Relaxed point defects in YCuTeSe (P21/c)

Each is one defect in a periodic cell, named by the atoms that it adds and removes. Nearby atoms may have rearranged, and its site needn't be the most stable one. Unless it was free, the lattice is the bulk crystal's, which may come from another functional.

One Cu vacancy (Cu15Se16Te16Y16), relaxed in r2SCAN+rVV10:
63
Lattice="-5.8541 7.5638 -7.5438 -5.8541 -7.5638 -7.5438 -7.1736 -7.5638 7.2065" pbc="T T T"
Y -10.791 0.264 -12.969
Cu -9.198 -2.63 -11.652
Se -11.544 -2.061 -11.429
Te -9.672 0.813 -9.703
Te -14.72 -2.967 -9.401
Y -11.189 -4.007 -9.312
Te -8.229 -2.953 -9.24
Te -8.173 4.586 -9.184
Cu -9.545 -1.15 -7.941
Se -12.897 -5.85 -7.724
Se -11.88 -1.732 -7.717
Se -6.347 -5.825 -7.523
Se -6.351 1.694 -7.522
Cu -15.28 -6.344 -7.44
Cu -8.684 -6.412 -7.297
Cu -8.701 1.161 -7.298
Y -13.574 -3.568 -6.128
Te -10.007 -4.608 -6.006
Y -7.119 4.032 -6.036
Y -7.013 -3.526 -5.894
Te -15.026 -8.388 -5.723
Y -11.519 -7.337 -5.606
Y -11.57 0.209 -5.615
Te -8.569 -8.367 -5.517
Te -8.572 -0.824 -5.545
Y -4.95 0.206 -5.407
Cu -9.866 -10.203 -4.254
Cu -9.866 -2.636 -4.246
Se -12.2 -9.631 -4.004
Se -13.185 -5.505 -4.01
Se -12.202 -2.074 -4.011
Se -6.679 2.068 -3.885
Se -6.688 -5.503 -3.842
Se -5.661 -2.026 -3.818
Cu -15.515 -4.917 -3.731
Cu -9.034 -4.944 -3.602
Cu -9.013 2.623 -3.619
Y -13.898 -7.792 -2.436
Y -7.394 -7.795 -2.28
Te -10.339 -6.73 -2.27
Y -7.393 -0.246 -2.312
Te -10.344 0.823 -2.332
Te -3.834 0.825 -2.138
Y -11.819 -11.584 -1.889
Y -11.853 -3.998 -1.886
Y -5.262 -3.973 -1.788
Te -8.896 -2.962 -1.843
Cu -10.177 -1.119 -0.566
Cu -10.18 -8.747 -0.537
Cu -3.656 -1.17 -0.395
Se -12.529 -9.29 -0.324
Se -12.515 -1.688 -0.315
Se -6.979 -5.826 -0.207
Se -6.005 -1.72 -0.171
Cu -9.275 -6.494 0.144
Te -10.628 -4.62 1.346
Y -7.684 -3.569 1.401
Te -10.651 -12.108 1.466
Te -4.196 -4.627 1.55
Te -9.224 -8.435 1.874
Se -7.356 -5.498 3.532
Cu -9.697 -4.937 3.768
Y -8.056 -7.798 5.104
